Relaxed surfaces of Ni2Pt4NaAu3 (R-3m)

Miller indices refer to the conventional cell with roughly a = 5.6 Å, c = 34.0 Å. A slab's termination, or an adsorbate's site, needn't be the most stable one. Unless it was free, the lattice is the bulk crystal's, which may come from another functional.

A (0001) slab with O added as an adsorbate (12 Au, 4 Na, 8 Ni, 1 O and 16 Pt atoms, net moment 0.2 μB), relaxed in RPBE with the first 32 atoms held:
41
Lattice="5.6532 0 0 -2.8266 4.8958 0 0 0 35.7176" pbc="T T F"
Na 0 3.264 5.06
Au 1.414 0.816 6.24
Au 4.239 0.816 6.24
Au 2.827 3.263 6.24
Pt 0 0 8.685
Pt -1.403 2.454 8.711
Pt 1.403 2.454 8.711
Pt 0 4.884 8.711
Ni 2.827 1.632 10.747
Ni 0 1.615 10.761
Ni -1.428 4.088 10.761
Ni 1.428 4.088 10.761
Pt 1.414 0.817 12.817
Pt 4.239 0.817 12.817
Pt 0 3.264 12.81
Pt 2.827 3.263 12.817
Au -1.411 2.449 15.306
Au 1.411 2.449 15.306
Au 0 4.893 15.306
Na 0 0 15.365
Au 0 1.635 17.911
Na 2.827 1.632 17.851
Au -1.411 4.078 17.911
Au 1.411 4.078 17.911
Pt 1.412 0.815 20.4
Pt 4.241 0.815 20.4
Pt 0 3.264 20.406
Pt 2.827 3.265 20.4
Ni 0 0 22.47
Ni 2.827 0.017 22.456
Ni 1.428 2.439 22.456
Ni 4.225 2.439 22.456
Pt 2.826 1.629 24.492
Pt -1.387 4.07 24.479
Pt 1.386 4.068 24.479
Pt -0.001 1.615 24.604
Au 2.824 3.382 26.821
Au 1.373 0.947 26.988
Au 4.277 0.947 26.986
O 2.826 0.591 28.496
Na -0.007 3.24 28.482

A (0001) slab with O added as an adsorbate (12 Au, 4 Na, 8 Ni, 1 O and 16 Pt atoms, net moment 0.3 μB), relaxed in RPBE with the first 32 atoms held:
41
Lattice="5.6532 0 0 -2.8266 4.8958 0 0 0 35.7176" pbc="T T F"
Na 0 3.264 5.06
Au 1.414 0.816 6.24
Au 4.239 0.816 6.24
Au 2.827 3.263 6.24
Pt 0 0 8.685
Pt -1.403 2.454 8.711
Pt 1.403 2.454 8.711
Pt 0 4.884 8.711
Ni 2.827 1.632 10.747
Ni 0 1.615 10.761
Ni -1.428 4.088 10.761
Ni 1.428 4.088 10.761
Pt 1.414 0.817 12.817
Pt 4.239 0.817 12.817
Pt 0 3.264 12.81
Pt 2.827 3.263 12.817
Au -1.411 2.449 15.306
Au 1.411 2.449 15.306
Au 0 4.893 15.306
Na 0 0 15.365
Au 0 1.635 17.911
Na 2.827 1.632 17.851
Au -1.411 4.078 17.911
Au 1.411 4.078 17.911
Pt 1.412 0.815 20.4
Pt 4.241 0.815 20.4
Pt 0 3.264 20.406
Pt 2.827 3.265 20.4
Ni 0 0 22.47
Ni 2.827 0.017 22.456
Ni 1.428 2.439 22.456
Ni 4.225 2.439 22.456
Pt 0 1.639 24.474
Pt -1.394 4.074 24.488
Pt 1.394 4.074 24.488
Pt 2.827 1.599 24.581
Au 2.827 3.467 26.854
Au 1.444 1.041 27.001
Au 4.209 1.041 27.001
Na 0 3.512 28.51
O 0 1.209 28.567

A (0001) slab with O added as an adsorbate (12 Au, 4 Na, 8 Ni, 1 O and 16 Pt atoms, net moment 0.2 μB), relaxed in RPBE with the first 32 atoms held:
41
Lattice="5.6532 0 0 -2.8266 4.8958 0 0 0 35.7176" pbc="T T F"
Na 0 3.264 5.06
Au 1.414 0.816 6.24
Au 4.239 0.816 6.24
Au 2.827 3.263 6.24
Pt 0 0 8.685
Pt -1.403 2.454 8.711
Pt 1.403 2.454 8.711
Pt 0 4.884 8.711
Ni 2.827 1.632 10.747
Ni 0 1.615 10.761
Ni -1.428 4.088 10.761
Ni 1.428 4.088 10.761
Pt 1.414 0.817 12.817
Pt 4.239 0.817 12.817
Pt 0 3.264 12.81
Pt 2.827 3.263 12.817
Au -1.411 2.449 15.306
Au 1.411 2.449 15.306
Au 0 4.893 15.306
Na 0 0 15.365
Au 0 1.635 17.911
Na 2.827 1.632 17.851
Au -1.411 4.078 17.911
Au 1.411 4.078 17.911
Pt 1.412 0.815 20.4
Pt 4.241 0.815 20.4
Pt 0 3.264 20.406
Pt 2.827 3.265 20.4
Ni 0 0 22.47
Ni 2.827 0.017 22.456
Ni 1.428 2.439 22.456
Ni 4.225 2.439 22.456
Pt 0 1.645 24.48
Pt -1.402 4.073 24.48
Pt 1.402 4.073 24.48
Pt 2.827 1.632 24.612
Au 1.449 0.837 26.947
Au 4.204 0.837 26.947
Au 2.827 3.222 26.947
Na 0 3.264 28.306
O 0 0 28.402

A (0001) slab with O2H added as an adsorbate (12 Au, 1 H, 4 Na, 8 Ni, 2 O and 16 Pt atoms, net moment 0.1 μB), relaxed in RPBE with the first 32 atoms held:
43
Lattice="5.6532 0 0 -2.8266 4.8958 0 0 0 35.7176" pbc="T T F"
Na 0 3.264 5.06
Au 1.414 0.816 6.24
Au 4.239 0.816 6.24
Au 2.827 3.263 6.24
Pt 0 0 8.685
Pt -1.403 2.454 8.711
Pt 1.403 2.454 8.711
Pt 0 4.884 8.711
Ni 2.827 1.632 10.747
Ni 0 1.615 10.761
Ni -1.428 4.088 10.761
Ni 1.428 4.088 10.761
Pt 1.414 0.817 12.817
Pt 4.239 0.817 12.817
Pt 0 3.264 12.81
Pt 2.827 3.263 12.817
Au -1.411 2.449 15.306
Au 1.411 2.449 15.306
Au 0 4.893 15.306
Na 0 0 15.365
Au 0 1.635 17.911
Na 2.827 1.632 17.851
Au -1.411 4.078 17.911
Au 1.411 4.078 17.911
Pt 1.412 0.815 20.4
Pt 4.241 0.815 20.4
Pt 0 3.264 20.406
Pt 2.827 3.265 20.4
Ni 0 0 22.47
Ni 2.827 0.017 22.456
Ni 1.428 2.439 22.456
Ni 4.225 2.439 22.456
Pt 0.004 1.649 24.49
Pt 2.829 1.636 24.517
Pt -1.409 4.068 24.513
Pt 1.401 4.071 24.501
Au 1.435 0.838 26.913
Au 4.28 0.857 26.912
Au 2.85 3.283 26.973
Na 0.102 3.417 28.834
O 2.528 3.098 29.23
H -2.373 4.764 29.86
O -2.093 3.837 29.996

A (0001) slab (12 Au, 4 Na, 8 Ni and 16 Pt atoms), relaxed in RPBE with the first 32 atoms held:
40
Lattice="5.6532 0 0 -2.8266 4.8958 0 0 0 35.7176" pbc="T T F"
Na 0 3.264 5.06
Au 1.414 0.816 6.24
Au 4.239 0.816 6.24
Au 2.827 3.263 6.24
Pt 0 0 8.685
Pt -1.403 2.454 8.711
Pt 1.403 2.454 8.711
Pt 0 4.884 8.711
Ni 2.827 1.632 10.747
Ni 0 1.615 10.761
Ni -1.428 4.088 10.761
Ni 1.428 4.088 10.761
Pt 1.414 0.817 12.817
Pt 4.239 0.817 12.817
Pt 0 3.264 12.81
Pt 2.827 3.263 12.817
Au -1.411 2.449 15.306
Au 1.411 2.449 15.306
Au 0 4.893 15.306
Na 0 0 15.365
Au 0 1.635 17.911
Na 2.827 1.632 17.851
Au -1.411 4.078 17.911
Au 1.411 4.078 17.911
Pt 1.412 0.815 20.4
Pt 4.241 0.815 20.4
Pt 0 3.264 20.406
Pt 2.827 3.265 20.4
Ni 0 0 22.47
Ni 2.827 0.017 22.456
Ni 1.428 2.439 22.456
Ni 4.225 2.439 22.456
Pt 0 1.644 24.503
Pt 2.826 1.632 24.531
Pt -1.402 4.074 24.503
Pt 1.402 4.073 24.503
Au 1.414 0.819 26.974
Au 4.242 0.818 26.974
Au 2.829 3.268 26.974
Na 0.002 3.267 28.147
